Relaxed structures: Cmcm TaB(001) on Cmcm VB(010)

5 cells of TaB(001) on 8 of VB(010), with [310] along [102]; the film is strained by +2.1% and −1.0% in the plane and −0.2% along its normal. The learned potential PET-MAD placed the film on the substrate, for up to three pairs of terminations. DFT then relaxed up to 6 Å on each side of the interface, with the rest of the substrate held and the rest of the film rigid, and the same atoms of each slab alone.

The interface (88 B, 40 Ta and 48 V atoms), relaxed in r2SCAN+rVV10:
176
Lattice="5.9104 3.0308 0 -5.9104 9.0924 0 0 0 38.4" pbc="T T F"
V -0.74 3.031 7.679
V 2.216 3.031 7.679
V 5.171 3.031 7.679
V -3.695 6.062 7.679
V -0.74 6.062 7.679
V 2.216 6.062 7.679
V -3.695 9.092 7.679
V -0.74 9.092 7.679
B 0.739 1.512 8.246
B -2.217 4.543 8.246
B 0.739 4.543 8.246
B 3.694 4.543 8.246
B -2.217 7.574 8.246
B 0.739 7.574 8.246
B -2.217 10.605 8.246
B 0.739 10.605 8.246
B -0.74 1.516 9.252
B 2.216 1.516 9.252
B -0.74 4.546 9.252
B 2.216 4.546 9.252
B -3.695 7.577 9.252
B -0.739 7.577 9.252
B 2.216 7.577 9.252
B -0.74 10.608 9.252
V 0.739 3.031 9.934
V 3.695 3.031 9.934
V -2.216 6.062 9.934
V 0.739 6.062 9.934
V 3.695 6.062 9.934
V -5.171 9.093 9.934
V -2.216 9.092 9.934
V 0.739 9.092 9.934
V -0.739 1.516 11.572
V 2.216 1.516 11.572
V -0.739 4.547 11.572
V 2.216 4.547 11.572
V -3.694 7.578 11.572
V -0.739 7.578 11.572
V 2.216 7.577 11.572
V -0.739 10.608 11.572
B 0.739 3.031 12.238
B 3.694 3.031 12.238
B -2.216 6.062 12.238
B 0.739 6.062 12.238
B 3.694 6.062 12.238
B -5.172 9.092 12.238
B -2.216 9.092 12.238
B 0.739 9.092 12.238
B -0.739 3.031 13.244
B 2.216 3.031 13.244
B 5.172 3.031 13.244
B -3.694 6.062 13.244
B -0.739 6.062 13.244
B 2.216 6.062 13.244
B -3.694 9.092 13.244
B -0.739 9.092 13.244
V 0.739 1.517 13.909
V -2.216 4.547 13.925
V 0.745 4.547 13.92
V 3.695 4.551 13.925
V -2.217 7.575 13.916
V 0.737 7.579 13.934
V -2.216 10.606 13.92
V 0.735 10.605 13.922
V -0.722 3.034 15.54
V -3.699 9.096 15.526
V 5.17 3.028 15.578
V 2.24 3.065 15.569
V -3.697 6.04 15.555
V -0.735 6.091 15.566
V 2.215 6.071 15.599
V -0.764 9.094 15.601
B 0.739 1.529 16.189
B -2.208 4.529 16.242
B -2.229 7.597 16.235
B 0.728 10.569 16.241
B 0.76 4.584 16.259
B 3.716 4.56 16.291
B 0.726 7.588 16.322
B -2.224 10.628 16.276
B 2.189 1.546 17.132
B -3.687 7.55 17.149
B -0.688 1.504 17.247
B -0.705 4.551 17.155
B 2.226 4.608 17.292
B 2.226 7.549 17.301
B -0.794 7.632 17.279
B -0.774 10.586 17.294
V 0.789 3.039 17.837
V -2.18 5.995 17.822
V -5.162 9.026 17.783
V 3.796 6.047 17.941
V 0.789 9.104 18.005
V -2.446 9.173 18.011
V 3.747 3.126 18.058
V 0.649 6.145 18.071
B -0.836 5.253 19.683
Ta 0.327 1.404 19.779
B 2.728 2.227 19.801
Ta 1.775 4.426 19.771
Ta -1.707 7.453 19.794
Ta 2.74 7.494 19.779
B -4.352 8.371 19.762
Ta -0.674 10.501 19.753
B 3.911 5.259 19.927
B 0.443 8.276 19.939
B 1.787 2.609 21.347
Ta -0.68 3.512 21.298
Ta 0.521 6.487 21.35
Ta -4.19 6.561 21.324
Ta -3.04 9.564 21.3
Ta 4.053 3.468 21.354
B -1.769 5.662 21.355
B 2.955 5.662 21.392
B -5.32 8.71 21.354
B -0.555 8.695 21.393
Ta 0.482 1.379 22.933
B 2.754 2.245 22.936
Ta 1.664 4.389 22.929
B -0.795 5.282 22.925
B 3.943 5.284 22.944
Ta -1.875 7.434 22.931
Ta 2.851 7.442 22.936
B -4.329 8.329 22.925
B 0.412 8.313 22.941
Ta -0.69 10.466 22.929
B 1.793 2.617 24.506
Ta -0.671 3.505 24.499
Ta 4.059 3.501 24.505
B 2.97 5.649 24.505
B -1.757 5.653 24.504
Ta -4.213 6.54 24.502
Ta 0.514 6.536 24.503
B -5.305 8.686 24.501
B -0.568 8.681 24.508
Ta -3.031 9.57 24.499
Ta 0.482 1.368 26.078
B 2.76 2.265 26.078
Ta 1.664 4.399 26.078
B -0.786 5.296 26.078
B 3.942 5.296 26.078
Ta -1.882 7.43 26.078
Ta 2.846 7.43 26.078
B -4.333 8.327 26.078
B 0.396 8.327 26.078
Ta -0.7 10.461 26.078
B 1.788 2.619 27.641
Ta -0.66 3.509 27.648
Ta 4.068 3.509 27.648
B -1.758 5.65 27.641
B 2.971 5.65 27.641
Ta -4.206 6.54 27.648
Ta 0.522 6.54 27.648
B -5.304 8.68 27.641
B -0.576 8.68 27.641
Ta -3.024 9.571 27.648
B 2.792 2.244 29.19
B -0.754 5.275 29.19
B 3.974 5.275 29.19
B -4.3 8.306 29.19
B 0.428 8.306 29.19
Ta 0.478 1.371 29.27
Ta 1.66 4.401 29.27
Ta -1.886 7.432 29.27
Ta 2.842 7.432 29.27
Ta -0.704 10.463 29.27
B 1.892 2.584 30.702
B -1.654 5.615 30.702
B 3.074 5.615 30.702
B -5.2 8.645 30.702
B -0.472 8.645 30.702
Ta -0.726 3.527 30.753
Ta 4.002 3.527 30.753
Ta 0.456 6.558 30.753
Ta -3.09 9.589 30.753
Ta 1.638 9.589 30.753

The strained slab of Cmcm TaB(001) alone (40 B and 40 Ta atoms), relaxed in r2SCAN+rVV10:
80
Lattice="5.9104 3.0308 0 -5.9104 9.0924 0 0 0 24" pbc="T T F"
Ta 0.565 1.38 6.58
B 2.677 2.323 6.594
Ta 1.747 4.41 6.58
B -0.869 5.354 6.594
B 3.859 5.354 6.594
Ta -1.8 7.441 6.58
Ta 2.929 7.441 6.58
B -4.415 8.385 6.594
B 0.313 8.385 6.594
Ta -0.618 10.472 6.58
Ta -0.635 3.531 8.014
Ta 4.093 3.531 8.014
Ta -4.181 6.562 8.014
Ta 0.547 6.562 8.014
Ta -2.999 9.592 8.014
B 1.787 2.659 8.112
B -1.759 5.69 8.112
B 2.969 5.69 8.112
B -5.305 8.721 8.112
B -0.577 8.721 8.112
Ta 0.507 1.4 9.639
B 2.776 2.285 9.642
Ta 1.689 4.431 9.639
B -0.77 5.316 9.642
B 3.958 5.316 9.642
Ta -1.857 7.462 9.639
Ta 2.871 7.462 9.639
B -4.317 8.347 9.642
B 0.412 8.347 9.642
Ta -0.675 10.493 9.639
B 1.813 2.648 11.223
Ta -0.66 3.539 11.204
Ta 4.069 3.539 11.204
B -1.733 5.679 11.223
B 2.995 5.679 11.223
Ta -4.206 6.57 11.204
Ta 0.523 6.57 11.204
B -5.279 8.71 11.223
B -0.551 8.71 11.223
Ta -3.024 9.601 11.204
Ta 0.495 1.4 12.786
B 2.773 2.297 12.786
Ta 1.677 4.43 12.786
B -0.773 5.328 12.786
B 3.955 5.328 12.786
Ta -1.869 7.461 12.786
Ta 2.86 7.461 12.786
B -4.32 8.359 12.786
B 0.409 8.358 12.786
Ta -0.687 10.492 12.786
B 1.802 2.65 14.349
B -1.745 5.681 14.349
B 2.984 5.681 14.349
B -5.291 8.712 14.349
B -0.562 8.712 14.349
Ta -0.647 3.541 14.356
Ta 4.082 3.541 14.356
Ta -4.193 6.571 14.356
Ta 0.535 6.571 14.356
Ta -3.011 9.602 14.356
B 2.806 2.276 15.898
B -0.741 5.306 15.898
B 3.988 5.307 15.898
B -4.287 8.337 15.898
B 0.442 8.337 15.898
Ta 0.491 1.402 15.978
Ta 1.673 4.433 15.978
Ta -1.873 7.464 15.978
Ta 2.855 7.464 15.978
Ta -0.691 10.495 15.978
B 1.905 2.615 17.41
B -1.641 5.646 17.41
B 3.088 5.646 17.41
B -5.187 8.677 17.41
B -0.459 8.677 17.41
Ta -0.713 3.559 17.462
Ta 4.015 3.559 17.462
Ta -4.259 6.59 17.462
Ta 0.469 6.59 17.462
Ta -3.077 9.621 17.462

The interface (88 B, 40 Ta and 48 V atoms), relaxed in r2SCAN+rVV10:
176
Lattice="5.9104 3.0308 0 -5.9104 9.0924 0 0 0 38.4" pbc="T T F"
B -0.736 3.029 7.561
B 2.22 3.029 7.561
B 5.175 3.029 7.561
B -3.691 6.059 7.561
B -0.735 6.059 7.561
B 2.22 6.059 7.561
B -3.691 9.09 7.561
B -0.735 9.09 7.561
V 0.741 1.515 7.91
V -2.214 4.546 7.91
V 0.741 4.546 7.91
V 3.696 4.546 7.91
V -2.214 7.577 7.91
V 0.741 7.577 7.91
V -2.214 10.608 7.91
V 0.741 10.608 7.91
V -0.738 3.03 9.668
V 2.217 3.03 9.668
V 5.172 3.03 9.668
V -3.693 6.061 9.668
V -0.738 6.061 9.668
V 2.217 6.061 9.668
V -3.693 9.091 9.668
V -0.738 9.091 9.668
B 0.739 1.514 10.29
B -2.216 4.545 10.29
B 0.739 4.545 10.29
B 3.694 4.545 10.29
B -2.216 7.575 10.29
B 0.739 7.575 10.29
B -2.216 10.606 10.29
B 0.739 10.606 10.29
B -0.739 1.515 11.319
B 2.216 1.515 11.319
B -0.739 4.546 11.319
B 2.216 4.546 11.319
B -3.694 7.577 11.319
B -0.739 7.577 11.319
B 2.216 7.577 11.319
B -0.739 10.608 11.319
V 0.739 3.031 11.993
V 3.694 3.031 11.993
V -2.216 6.062 11.993
V 0.739 6.062 11.993
V 3.694 6.062 11.993
V -5.171 9.093 11.993
V -2.216 9.092 11.993
V 0.739 9.092 11.993
V -0.734 1.516 13.641
V 2.214 1.518 13.624
V -0.739 4.536 13.622
V 2.221 4.549 13.63
V -3.701 7.573 13.616
V -0.741 7.576 13.616
V 2.219 7.572 13.63
V -0.736 10.615 13.631
B 0.742 3.013 14.313
B 3.696 3.046 14.306
B -2.212 6.041 14.29
B 0.736 6.07 14.284
B 3.699 6.063 14.33
B -5.167 9.092 14.33
B -2.225 9.089 14.271
B 0.734 9.092 14.303
B 2.222 3.039 15.346
B 5.179 3.037 15.343
B -3.698 6.05 15.3
B -0.743 6.055 15.307
B 2.224 6.066 15.335
B -3.698 9.087 15.312
B -0.743 9.086 15.308
B -0.733 3.029 15.361
V 0.736 4.562 15.903
V -2.225 7.569 15.901
V -2.226 10.598 15.912
V 0.759 1.528 16.049
V 3.715 4.542 16.022
V -2.214 4.558 16.038
V 0.732 7.556 15.969
V 0.745 10.589 16.029
V -3.74 6.034 17.544
V -0.791 8.99 17.599
V 2.325 3.022 17.737
V 5.253 2.966 17.669
V -0.76 3.089 17.72
V 2.25 5.988 17.68
B 0.761 4.538 17.88
B -2.292 7.545 17.904
B -2.173 10.564 17.923
V -0.704 6.09 18.078
V -3.752 9.105 18.108
B 0.725 7.635 18.192
B 0.787 1.684 18.304
B 3.792 4.537 18.282
B -2.312 4.639 18.356
B 0.689 10.434 18.393
B 1.863 1.869 19.822
B -0.323 7.982 19.761
B -1.585 4.908 19.931
B 3.131 5.03 19.863
Ta -1.479 10.164 19.933
Ta -0.477 1.104 20
Ta 0.826 4.058 19.955
Ta -2.729 7.091 19.964
Ta 2.012 7.165 19.99
B -5.185 8.08 19.961
B 0.912 2.288 21.501
Ta -1.511 3.19 21.519
Ta 3.178 3.162 21.461
B -2.59 5.336 21.522
B 2.113 5.34 21.475
Ta -0.321 6.215 21.459
B -1.44 8.361 21.467
Ta -3.873 9.259 21.463
Ta 0.854 9.259 21.494
B -0.231 11.418 21.512
B -0.44 7.996 23.047
Ta -0.37 1.047 23.09
B 1.91 1.931 23.059
Ta 0.815 4.078 23.068
B -1.628 4.973 23.072
B 3.091 4.956 23.057
Ta -2.726 7.121 23.074
Ta 1.996 7.105 23.084
B -5.178 8.005 23.069
Ta -1.546 10.142 23.065
B 0.94 2.3 24.645
Ta -1.522 3.191 24.643
Ta 3.207 3.183 24.635
B -2.604 5.333 24.646
B 2.123 5.326 24.639
Ta -0.336 6.223 24.637
B -1.421 8.362 24.639
Ta -3.884 9.252 24.635
Ta 0.847 9.252 24.635
B -0.241 11.39 24.645
Ta -0.37 1.048 26.215
B 1.907 1.946 26.215
Ta 0.812 4.079 26.215
B -1.639 4.977 26.215
B 3.089 4.977 26.215
Ta -2.735 7.11 26.215
Ta 1.994 7.11 26.215
B -5.185 8.007 26.215
B -0.457 8.007 26.215
Ta -1.552 10.141 26.215
B 0.936 2.299 27.778
Ta -1.513 3.189 27.785
Ta 3.216 3.189 27.785
B -2.61 5.33 27.778
B 2.118 5.33 27.778
Ta -0.331 6.22 27.785
B -1.428 8.361 27.778
Ta -3.877 9.251 27.785
Ta 0.852 9.251 27.785
B -0.246 11.392 27.778
B 1.94 1.925 29.327
B -1.606 4.955 29.327
B 3.122 4.955 29.327
B -5.153 7.986 29.327
B -0.424 7.986 29.327
Ta -0.375 1.051 29.407
Ta 0.808 4.082 29.407
Ta -2.739 7.113 29.407
Ta 1.99 7.113 29.407
Ta -1.557 10.143 29.407
B 1.04 2.264 30.839
B -2.507 5.295 30.839
B 2.222 5.295 30.839
B -1.324 8.326 30.839
B -0.142 11.357 30.839
Ta -1.579 3.208 30.89
Ta 3.15 3.208 30.89
Ta -0.397 6.239 30.89
Ta -3.943 9.27 30.89
Ta 0.786 9.27 30.89
